Relaxed surfaces of Ti4CO (I41md)

Miller indices refer to the conventional cell with roughly a = 7.0 Å, c = 6.1 Å. A slab's termination, or an adsorbate's site, needn't be the most stable one. Unless it was free, the lattice is the bulk crystal's, which may come from another functional.

A (101) slab (6 C, 6 O and 24 Ti atoms), relaxed in r2SCAN with the first 12 atoms held:
36
Lattice="5.8379 0 0 -1.5996 5.6145 0 0 0 27.6157" pbc="T T F"
Ti 1.022 3.636 11.964
Ti 1.412 0.735 12.157
O 2.69 2.377 12.192
Ti 3.918 4.055 12.157
Ti 4.331 1.137 12.367
C -0.261 4.604 13.3
Ti 2.599 2.445 14.253
C 4.258 1.193 14.454
Ti -0.298 2.843 14.487
Ti 1.423 5.122 14.487
Ti -1.496 5.536 14.704
O 1.37 3.373 15.652
O -0.533 4.809 7.366
Ti 5.243 0.449 7.472
Ti 2.31 0.832 7.656
Ti 4.071 3.165 7.656
Ti 1.132 3.552 7.808
C 3.976 1.406 8.7
Ti -0.615 4.871 9.614
Ti -0.186 1.936 9.859
C 1.065 3.603 9.853
Ti 2.325 5.263 9.859
Ti 2.736 2.341 10.083
O 5.609 0.173 11.043
Ti 4.222 1.22 16.539
Ti 1.275 1.642 16.811
Ti 3.009 3.938 16.811
O -1.551 5.578 16.818
Ti 0.096 4.334 16.992
C 2.963 2.17 17.921
Ti 5.811 0.021 18.911
Ti 2.964 0.388 19.004
Ti 4.678 2.658 19.004
Ti 1.648 3.163 19.181
C 0.025 4.388 19.187
O 4.522 0.993 20.022

A (101) slab (6 C, 6 O and 24 Ti atoms), relaxed in r2SCAN with the first 12 atoms held:
36
Lattice="5.8379 0 0 -1.5996 5.6145 0 0 0 27.593" pbc="T T F"
O 2.409 2.588 11.964
Ti 5.26 0.436 12.889
Ti 2.319 0.856 13.082
Ti 4.051 3.15 13.082
O -0.509 4.792 13.117
Ti 1.132 3.552 13.293
C 3.978 1.404 14.225
Ti -0.6 4.86 15.178
Ti -0.177 1.923 15.413
C 1.059 3.608 15.379
Ti 2.341 5.258 15.413
Ti 2.742 2.337 15.629
O -0.786 5 7.596
O 3.712 1.605 8.342
Ti 2.06 2.852 8.465
Ti -0.907 3.304 8.534
Ti 0.813 5.581 8.534
Ti 5.352 0.366 8.625
C 0.748 3.842 9.633
Ti 3.627 1.669 10.545
C 5.301 0.405 10.729
Ti 0.734 2.056 10.781
Ti 2.462 4.345 10.781
Ti -0.466 4.759 11.059
O 5.605 0.176 16.572
Ti 1.02 3.637 17.496
Ti 1.418 0.732 17.723
O 2.683 2.381 17.712
Ti 3.923 4.05 17.723
Ti 4.335 1.135 17.908
C -0.258 4.602 18.849
Ti 2.639 2.415 19.77
Ti -0.289 2.802 19.897
Ti 1.464 5.125 19.897
C 4.279 1.177 20.121
Ti -1.519 5.554 20.176

A (100) slab (12 C, 12 O and 48 Ti atoms), relaxed in r2SCAN with the first 28 atoms held:
72
Lattice="6.1117 0 0 0 14.0692 0 0 0 25.2612" pbc="T T F"
Ti 1.532 3.517 10.867
Ti 4.557 3.517 10.877
Ti 1.532 10.552 10.867
Ti 4.557 10.552 10.877
Ti 1.501 0 11.519
Ti 4.588 0 11.529
Ti 1.501 7.035 11.519
Ti 4.588 7.035 11.529
O 0.019 0 12.957
C 3.015 0 12.957
Ti 3.06 2.089 12.957
Ti 6.085 2.08 12.957
C 1.488 3.517 12.957
O 4.603 3.517 12.957
Ti 3.06 4.945 12.957
Ti 6.085 4.955 12.957
O 0.019 7.035 12.957
C 3.015 7.035 12.957
Ti 3.06 9.124 12.957
Ti 6.085 9.115 12.957
C 1.488 10.552 12.957
O 4.603 10.552 12.957
Ti 3.06 11.98 12.957
Ti 6.085 11.989 12.957
Ti 1.501 0 14.394
Ti 4.588 0 14.385
Ti 1.501 7.035 14.394
Ti 4.588 7.035 14.385
Ti 1.54 14.063 7.548
Ti 4.553 14.065 7.548
Ti 1.521 3.298 8.094
Ti 4.556 3.314 8.081
Ti 1.523 10.771 8.094
Ti 4.555 10.752 8.08
O 1.541 7.033 9.339
C 4.539 7.035 9.31
O 3.06 3.494 9.42
C 6.078 3.531 9.384
Ti 0.003 5.64 9.445
Ti 3.024 5.618 9.416
Ti 0.003 8.428 9.443
Ti 3.024 8.451 9.418
C 6.077 10.538 9.383
O 3.059 10.574 9.42
O 1.531 0.001 9.525
C 4.56 0 9.505
Ti 0 1.425 9.51
Ti 3.037 1.426 9.519
Ti 3.036 12.642 9.516
Ti 6.111 12.643 9.507
Ti 4.547 3.516 15.048
Ti 4.544 10.552 15.046
Ti 1.541 3.518 15.054
Ti 1.56 10.549 15.055
Ti 3.038 8.537 16.347
Ti 6.099 8.508 16.288
Ti 3.038 12.563 16.347
Ti 6.1 12.595 16.291
O 3.078 10.549 16.41
C 6.094 10.553 16.362
Ti 3.033 1.338 16.489
Ti 6.098 1.347 16.473
O 3.054 3.517 16.455
C 6.085 3.516 16.477
Ti 3.034 5.696 16.486
Ti 6.098 5.687 16.471
O 1.536 7.167 16.557
C 4.537 7.164 16.589
O 1.536 13.936 16.561
C 4.536 13.939 16.586
Ti 1.518 3.521 17.761
Ti 4.555 3.523 17.765

A (112) slab (8 C, 8 O and 32 Ti atoms), relaxed in r2SCAN with the first 20 atoms held:
48
Lattice="5.8379 0 0 0 9.9484 0 0 0 25.1452" pbc="T T F"
Ti 2.621 3.497 11.041
Ti 5.518 3.958 11.018
Ti 2.599 8.478 11.018
Ti 5.54 8.939 11.041
O 1.37 0 11.827
O 4.289 2.487 11.827
C 1.339 4.974 11.776
C 4.258 7.461 11.776
Ti 3.012 1.016 12.557
Ti 0.093 1.471 12.557
Ti 3.023 5.984 12.588
Ti 0.104 6.452 12.588
Ti 4.199 3.503 13.622
Ti 1.302 3.964 13.645
Ti 4.221 8.471 13.645
Ti 1.28 8.932 13.622
C 2.939 0 14.38
C 0.02 2.487 14.38
O 2.97 4.974 14.431
O 0.051 7.461 14.431
Ti 5.688 1.126 7.504
Ti 2.769 1.361 7.504
Ti 3.949 3.864 8.536
Ti 1.03 8.572 8.536
Ti 0.971 3.424 8.573
Ti 3.89 9.012 8.573
O 5.584 5.01 9.118
O 2.665 7.426 9.118
C 5.596 0.015 9.204
C 2.677 2.472 9.204
Ti 1.422 5.98 9.935
Ti 4.341 6.456 9.935
Ti 1.451 0.988 9.987
Ti 4.369 1.499 9.987
Ti 4.627 0.936 15.131
Ti 1.708 1.551 15.131
Ti 4.603 6.007 15.196
Ti 1.684 6.429 15.196
Ti 0.048 3.58 16.162
Ti 2.967 8.856 16.162
Ti 2.867 3.967 16.254
Ti 5.785 8.469 16.254
O 1.628 2.57 16.785
O 4.547 9.866 16.785
C 4.544 4.896 17.102
C 1.625 7.539 17.102
Ti 0.376 5.99 17.6
Ti 3.295 6.445 17.6

A (310) slab (10 C, 10 O and 40 Ti atoms), relaxed in r2SCAN with the first 20 atoms held:
60
Lattice="6.1117 0 0 -3.0558 11.1227 0 0 0 25.1649" pbc="T T F"
O 0.019 10.01 11.141
C 3.015 10.01 11.141
Ti -0.027 8.037 11.799
Ti 3.06 8.028 11.802
Ti 1.501 2.882 12.002
Ti 4.588 2.885 12.011
O -1.509 6.674 12.254
C 1.488 6.674 12.254
Ti -1.524 10.462 12.496
Ti 1.501 10.465 12.505
Ti -0.027 5.31 12.708
Ti 3.06 5.319 12.705
O 0.019 3.337 13.366
C 3.015 3.337 13.366
Ti -0.027 1.364 14.024
Ti 3.06 1.355 14.027
Ti -1.555 7.331 14.227
Ti 1.532 7.334 14.236
C 1.488 0 14.478
O 4.603 0 14.478
Ti -0.036 10.472 7.627
Ti 3.062 10.458 7.615
Ti 1.504 5.052 7.676
Ti 4.575 5.065 7.657
C -1.558 9.055 7.679
O 1.527 9.087 7.681
Ti 1.554 1.828 8.011
Ti 4.532 1.856 8.032
Ti 0.003 7.668 8.144
Ti 3.032 7.664 8.151
C -0.029 5.64 8.858
O 3.057 5.627 8.862
Ti -0.009 3.643 9.643
Ti 3.043 3.646 9.626
Ti -1.536 9.47 9.813
Ti 1.512 9.481 9.787
O 1.534 2.231 10.027
C 4.552 2.23 10.043
Ti -1.558 6.106 10.227
Ti 1.535 6.108 10.223
Ti 3.037 0.839 10.363
Ti -0.005 0.851 10.366
Ti 1.51 3.875 14.711
Ti 4.568 3.87 14.7
Ti -0.012 9.715 14.798
Ti 3.044 9.708 14.796
C -0.03 7.761 15.62
O 3.054 7.773 15.597
Ti -0.009 5.755 16.283
Ti 3.022 5.764 16.302
Ti 1.518 0.299 16.599
Ti 4.546 0.345 16.57
O 1.54 4.372 16.829
C 4.52 4.382 16.833
Ti -1.555 8.329 16.813
Ti 1.512 8.36 16.792
Ti -0.017 3.043 16.94
Ti 3.022 3.008 16.972
O 3.046 1.148 17.429
C -0.04 1.152 17.384
